Relaxed structures: WTeS on phosphorene

In the stack, the two sheets are strained by up to about 3% to share a cell.

The stack (P24S10Te10W10), relaxed in r2SCAN+rVV10:
54
Lattice="5.7195 0 0 0.0919 16.3815 0 0 0 22.8763" pbc="T T F"
P 5.367 0.26 7.009
P 5.136 2.468 7.001
P 1.571 2.992 7.006
P 1.337 5.198 7.002
P 3.491 5.721 7.008
P 3.258 7.928 7.009
P 5.414 8.453 7.006
P 5.182 10.661 7.006
P 1.616 11.183 7.007
P 1.383 13.39 7.006
P 3.538 13.913 6.997
P 3.305 16.12 7.008
P 2.508 0.26 9.081
P 2.277 2.474 9.077
P 4.439 2.984 9.07
P 4.194 5.197 9.079
P 0.631 5.724 9.07
P 0.392 7.933 9.076
P 2.559 8.448 9.08
P 2.323 10.658 9.078
P 4.481 11.185 9.076
P 4.236 13.396 9.064
P 0.679 13.907 9.078
P 0.442 16.122 9.083
S 4.125 0.169 12.478
S 1.269 1.804 12.481
S 4.138 3.45 12.487
S 1.293 5.082 12.485
S 4.16 6.724 12.478
S 1.312 8.361 12.485
S 4.175 9.995 12.48
S 1.325 11.64 12.48
S 4.199 13.273 12.489
S 1.346 14.916 12.482
W 0.306 0.171 13.981
W 3.175 1.808 13.978
W 0.326 3.447 13.979
W 3.195 5.088 13.981
W 0.343 6.723 13.979
W 3.213 8.361 13.981
W 0.361 10.001 13.978
W 3.23 11.636 13.979
W 0.382 13.277 13.981
W 3.25 14.916 13.979
Te 4.124 0.169 15.901
Te 1.274 1.808 15.901
Te 4.142 3.445 15.901
Te 1.291 5.084 15.902
Te 4.161 6.722 15.902
Te 1.31 8.36 15.901
Te 4.179 9.998 15.901
Te 1.329 11.636 15.901
Te 4.197 13.274 15.902
Te 1.347 14.913 15.902
